Relaxed surfaces of CaPd4P2 (P42/mnm)

Miller indices refer to the conventional cell with roughly a = 7.8 Å, c = 3.7 Å. A slab's termination, or an adsorbate's site, needn't be the most stable one. Unless it was free, the lattice is the bulk crystal's, which may come from another functional.

A (211) slab (10 Ca, 20 P and 40 Pd atoms), relaxed in r2SCAN:
70
Lattice="8.6176 0 0 -3.2036 10.267 0 0 0 26.8339" pbc="T T F"
Pd 2.346 9.619 7.677
P 4.554 1.446 7.786
P 0.288 1.417 7.895
Pd 4.015 7.368 8.148
Pd 2.406 2.407 8.213
Ca 5.275 4.439 8.233
Ca -0.593 9.555 8.242
Pd -0.066 3.655 8.492
Pd -0.336 6.453 8.514
Pd 2.24 5.275 8.57
P 1.739 7.568 8.663
Pd 6.678 1.7 8.797
P 6.18 7.364 8.943
Pd 5.119 9.739 9.043
Pd 4.143 1.488 10.147
P 2.987 3.688 10.157
P 7.215 3.442 10.391
Pd 2.528 9.385 10.392
Pd 0.785 4.658 10.846
Pd -1.778 5.781 10.756
Ca 1.096 1.483 10.911
Ca 3.782 6.623 10.895
Pd 0.71 7.449 10.926
Pd -1.902 8.57 10.999
P 0.281 9.763 11.337
Pd 5.081 3.793 11.441
P 4.605 9.528 11.559
Pd 6.644 1.436 11.658
Pd 2.562 3.649 12.588
P 1.422 5.842 12.788
Pd 4.066 1.316 12.92
P 5.757 5.593 12.927
Pd -0.737 6.774 13.247
Ca -0.497 3.623 13.417
Pd 5.295 7.959 13.392
Ca 2.21 8.757 13.417
Pd -0.875 9.554 13.442
Pd 8.361 0.472 13.587
P 1.868 1.653 13.907
Pd 3.558 5.931 13.914
P 6.203 1.405 14.046
Pd 5.062 3.597 14.246
Pd 0.98 5.81 15.176
P -0.184 7.985 15.275
Pd 2.544 3.453 15.393
P 4.139 7.751 15.497
Pd -2.295 8.943 15.835
Ca 3.842 0.623 15.939
Ca 6.528 5.763 15.923
Pd 3.711 10.064 15.907
Pd 6.84 2.588 15.988
Pd 0.785 1.465 16.078
P 0.409 3.804 16.443
Pd 1.893 8.129 16.442
P 4.637 3.558 16.677
Pd 3.481 5.758 16.687
Pd -0.698 7.775 17.79
P -1.759 10.149 17.891
Pd 0.947 5.547 18.037
P 2.682 9.945 18.171
Pd 7.961 0.793 18.32
Pd 5.384 1.972 18.264
Pd -0.928 3.592 18.342
Ca 2.349 2.807 18.601
Pd 5.218 4.84 18.62
Ca 5.013 7.958 18.592
Pd 0.406 10.145 18.686
P -1.281 5.83 18.939
P 3.07 5.801 19.048
Pd 2.075 7.895 19.157

A (100) slab (8 Ca, 16 P and 32 Pd atoms), relaxed in r2SCAN:
56
Lattice="7.4307 0 0 0 7.7755 0 0 0 30.5711" pbc="T T F"
Ca 1.858 3.653 7.732
Pd 0.161 6.56 8.385
Pd 3.554 6.56 8.385
Pd 1.858 0.838 8.719
Pd 5.573 0.576 8.906
P 3.75 2.057 9.261
P 7.396 2.057 9.261
P 5.573 5.955 9.421
P 1.858 5.75 9.655
Pd 3.853 4.339 9.946
Pd 7.293 4.339 9.946
Pd 5.573 2.392 10.897
Pd 1.858 2.472 10.883
Ca 0.025 7.718 11.331
Ca 3.69 7.718 11.331
Pd 1.858 5.201 11.944
Pd 5.573 5.301 11.896
Pd 3.754 3.288 12.805
Pd 7.392 3.288 12.805
P 5.573 1.728 13.21
P 1.858 1.753 13.188
P 3.724 5.633 13.499
P 7.422 5.633 13.499
Pd 1.858 7.168 13.851
Pd 5.573 7.184 13.858
Pd 0.011 1.355 14.73
Pd 3.704 1.355 14.73
Ca 1.858 3.901 15.262
Ca 5.573 3.875 15.309
Pd 3.727 6.42 15.841
Pd 7.419 6.42 15.841
Pd 1.858 0.591 16.713
Pd 5.573 0.607 16.72
P 0.008 2.143 17.072
P 3.707 2.143 17.072
P 1.858 6.047 17.361
P 5.573 6.022 17.383
Pd 0.039 4.488 17.766
Pd 3.677 4.488 17.766
Pd 5.573 2.574 18.627
Pd 1.858 2.474 18.676
Ca 3.741 0.058 19.24
Ca 7.405 0.058 19.24
Pd 5.573 5.304 19.689
Pd 1.858 5.384 19.674
Pd 0.138 3.436 20.625
Pd 3.577 3.436 20.625
P 5.573 2.026 20.916
P 1.858 1.821 21.15
P 0.035 5.719 21.311
P 3.681 5.719 21.311
Pd 1.858 7.2 21.665
Pd 5.573 6.937 21.852
Pd 3.877 1.216 22.186
Pd 7.269 1.216 22.186
Ca 5.573 4.123 22.839

A (221) slab (10 Ca, 20 P and 40 Pd atoms), relaxed in r2SCAN with the first 21 atoms held:
70
Lattice="10.7552 0 0 5.1338 9.4508 0 0 0 25.8726" pbc="T T F"
Pd 9.054 3.801 11.284
Pd 7.662 6.142 11.284
P 6.658 3.96 11.733
Ca 10.755 6.397 11.93
P 14.853 8.834 12.127
Pd 13.848 6.653 12.576
Pd 12.456 8.993 12.576
Pd 4.62 0.214 13.024
Ca 1.527 0.908 13.035
Pd 9.189 1.603 13.045
P 10.752 3.482 13.035
Pd 2.393 3.958 13.024
Pd 5.795 7.31 13.045
P 8.192 7.786 13.035
Pd 6.487 2.275 13.494
Pd 5.095 4.615 13.494
P 4.091 2.433 13.943
Ca 8.188 4.87 14.14
P 12.286 7.308 14.337
Pd 11.281 5.126 14.786
Pd 9.889 7.466 14.786
Ca 15.869 9.439 7.625
P 3.92 2.332 7.745
Pd 3.049 0.219 8.359
Pd 1.648 2.575 8.359
Ca 6.614 3.934 8.542
Pd 5.704 0.986 8.634
P 8.13 1.351 8.564
Pd 9.613 3.201 8.625
Pd 3.589 4.542 8.634
P 5.068 6.499 8.564
Pd 7.401 6.919 8.625
Pd 11.527 5.212 9.204
Pd 10.082 7.641 9.204
P 9.193 5.468 9.333
Ca 13.223 7.865 9.574
P 1.444 0.859 9.944
Pd 9.835 1.045 10.366
Pd 5.613 8.143 10.366
Pd 7.155 1.74 10.831
P 13.298 5.025 10.793
Pd 4.945 5.457 10.831
P 10.763 9.286 10.793
Ca 4.081 2.427 10.85
Pd 11.724 3.066 10.921
Pd 8.291 8.839 10.921
Pd 6.672 0.057 15.186
Pd 10.68 2.413 15.158
Pd 3.235 5.835 15.186
Pd 7.218 8.234 15.158
Ca 14.892 8.858 15.229
P 8.184 1.987 15.277
P 5.653 6.243 15.277
Pd 3.985 0.772 15.736
Pd 2.58 3.133 15.736
P 1.688 1.004 16.274
Ca 5.627 3.347 16.604
P 9.734 5.79 16.707
Pd 8.823 3.613 16.864
Pd 7.387 6.029 16.864
P 5.721 0.349 17.365
Pd 8.098 0.796 17.401
Pd 11.489 4.354 17.425
P 3.037 4.861 17.365
Pd 4.565 6.736 17.401
Pd 9.31 8.017 17.425
Ca 12.314 7.324 17.602
Pd 10.709 1.575 17.7
Pd 6.495 8.659 17.7
P 14.998 8.921 18.364

A (201) slab (8 Ca, 16 P and 32 Pd atoms), relaxed in r2SCAN:
56
Lattice="7.7755 0 0 0 10.7552 0 0 0 25.2192" pbc="T T F"
Pd 7.269 5.71 7.754
Pd 6.447 8.399 7.832
Ca 7.625 2.586 7.888
P 6.099 10.69 7.915
P 1.71 5.268 8.04
Pd 0.596 10.341 8.376
Pd 1.287 7.617 8.533
Pd 4.484 1.468 8.832
Pd 5.256 4.239 8.911
P 5.526 6.595 9.038
Ca 3.849 9.195 9.116
P 2.154 1.076 9.225
Pd 2.474 3.422 9.279
Pd 3.258 6.11 9.613
Pd 6.403 0.234 10.328
P 6.005 2.59 10.397
Pd 7.269 8.324 10.461
Ca 0.025 5.16 10.609
P 1.835 7.704 10.793
Pd 0.679 2.117 10.978
Pd 1.491 10.185 10.96
Pd 5.27 6.763 11.424
Pd 4.348 4.085 11.53
Ca 3.865 1.073 11.852
P 5.663 9.228 11.89
P 2.078 3.607 12.128
Pd 3.384 8.682 12.282
Pd 2.51 5.991 12.439
Pd 6.398 2.75 12.78
Pd 7.271 0.058 12.938
P 5.966 5.134 13.091
P 1.775 10.268 13.33
Ca 7.753 7.668 13.367
Pd 0.46 4.656 13.689
Pd 1.382 1.978 13.795
Pd 4.567 6.624 14.241
Pd 5.379 9.311 14.259
P 5.723 1.036 14.426
Ca 3.913 3.581 14.61
Pd 3.382 0.417 14.758
P 2.117 6.151 14.822
Pd 2.515 8.506 14.891
Pd 7.146 2.63 15.606
Pd 6.362 5.318 15.94
P 6.042 7.665 15.994
Ca 7.736 10.301 16.103
P 1.638 2.146 16.181
Pd 1.368 4.501 16.308
Pd 0.596 7.272 16.387
Pd 5.175 1.123 16.687
Pd 4.484 9.155 16.843
P 5.598 3.473 17.18
Ca 3.737 6.154 17.332
P 2.211 8.805 17.304
Pd 2.559 0.342 17.387
Pd 3.382 3.03 17.465

A (221) slab (20 Ca, 40 P and 80 Pd atoms), relaxed in r2SCAN:
140
Lattice="10.7552 0 0 0.4876 18.9017 0 0 0 26.0695" pbc="T T F"
Ca 10.746 0.022 7.626
P 9.517 7.086 7.719
P 4.44 16.598 7.709
Pd 2.169 16.334 8.346
Pd 7.279 6.835 8.411
Pd 8.685 9.206 8.385
Pd 3.553 18.686 8.369
Ca 1.409 5.439 8.529
Ca 7.172 15.046 8.505
Pd 2.236 2.494 8.632
P 10.652 2.919 8.583
Pd 9.177 4.873 8.642
Pd 4.136 14.408 8.649
Pd 10.156 15.733 8.594
P 8.654 17.579 8.554
Pd 6.212 17.943 8.616
Pd 4.433 6.189 8.702
Pd 0.531 8.405 8.687
Pd 7.959 12.022 8.66
P 5.679 12.552 8.715
P 2.881 7.942 8.776
Pd 1.296 13.69 9.132
Pd 4.927 1.814 9.191
Pd 6.362 4.227 9.225
Pd 10.609 11.26 9.17
P 4.005 3.963 9.349
P 9.719 13.465 9.303
Ca 3.055 11.003 9.408
Ca 8.07 1.574 9.57
P 6.95 8.641 9.82
P 1.94 18.045 9.945
Pd 6.09 10.787 10.322
Pd 0.469 1.309 10.402
Pd 4.643 8.42 10.353
Pd 10.337 17.841 10.384
P 3.034 13.878 10.731
P 5.627 0.18 10.772
P 8.123 4.426 10.789
Ca 9.632 7.023 10.843
P 0.463 9.634 10.75
Ca 4.578 16.5 10.85
Pd 7.649 17.181 10.819
Pd 3.141 0.628 10.934
Pd 10.533 3.996 10.857
Pd 6.533 6.423 10.948
Pd 8.752 10.072 10.916
Pd 5.469 13.522 10.892
Pd 1.465 15.823 10.9
Pd 1.923 7.66 10.955
Pd 9.542 15.112 11.242
Pd 2.49 3.32 11.286
Pd 8.165 12.789 11.318
Pd 3.865 5.649 11.368
P 7.194 14.965 11.741
P 1.494 5.449 11.796
Ca 5.55 3.069 11.925
Ca 0.483 12.545 11.862
P 9.689 0.614 12.102
P 4.575 10.106 12.071
Pd 2.196 9.971 12.442
Pd 8.667 2.774 12.523
Pd 3.593 12.278 12.528
Pd 7.3 0.456 12.578
Pd 8.023 5.456 12.994
Ca 7.149 8.542 13.035
Pd 10.314 9.182 12.958
P 8.716 11.124 13.016
Pd 2.935 14.918 12.972
P 0.494 15.406 13.016
Ca 2.015 17.993 13.035
Pd 5.142 18.691 12.996
P 3.048 1.679 13.054
Pd 0.607 2.166 13.098
P 5.581 5.961 13.054
Pd 3.983 7.903 13.111
Pd 6.274 11.629 13.076
Pd 9.643 17.295 13.073
Pd 10.704 4.807 13.541
Pd 5.63 14.311 13.547
Pd 6.997 16.628 13.491
Pd 1.346 7.113 13.627
P 9.722 6.979 13.998
P 4.608 16.471 13.967
Ca 8.747 14.016 14.144
Ca 3.059 4.54 14.208
P 7.103 2.12 14.328
P 2.048 11.636 14.274
Pd 10.432 11.435 14.701
Pd 4.755 1.973 14.827
Pd 6.133 4.296 14.751
Pd 1.052 13.765 14.783
Pd 1.619 9.425 15.114
Pd 7.764 10.662 15.122
Pd 11.157 16.457 15.135
Ca 9.719 0.585 15.22
Pd 2.077 1.262 15.169
Pd 8.828 3.563 15.177
Pd 5.545 7.013 15.154
Ca 4.665 10.062 15.227
Pd 3.764 13.089 15.213
P 0.508 3.207 15.339
P 3.079 7.451 15.319
P 6.174 12.659 15.28
P 8.67 16.905 15.298
Pd 7.136 18.806 15.251
Pd 8.207 6.298 15.748
Pd 9.654 8.665 15.717
Pd 3.073 15.776 15.668
Pd 4.448 18.145 15.685
P 2.09 17.941 16.124
P 7.348 8.444 16.249
Ca 6.228 15.511 16.5
Ca 0.487 6.082 16.661
P 10.292 13.121 16.72
P 4.578 3.619 16.767
Pd 7.935 12.858 16.845
Pd 2.246 3.395 16.938
Pd 3.689 5.825 16.9
Pd 9.371 15.271 16.879
P 0.661 9.143 17.294
Pd 10.161 2.676 17.421
P 8.618 4.533 17.354
Pd 6.338 5.062 17.41
Pd 3.011 8.68 17.382
Pd 9.864 10.896 17.367
Pd 5.12 12.212 17.427
Pd 1.307 14.591 17.438
Pd 4.141 1.352 17.475
Ca 2.133 11.646 17.54
P 3.646 14.166 17.487
Pd 8.572 18.044 17.454
P 6.131 18.407 17.516
Ca 7.125 2.039 17.564
Pd 1.373 0.751 17.724
Pd 5.613 7.879 17.684
Pd 7.018 10.249 17.659
Pd 0.477 17.3 17.701
P 9.858 0.487 18.361
P 4.78 9.999 18.351
Ca 3.551 17.063 18.444
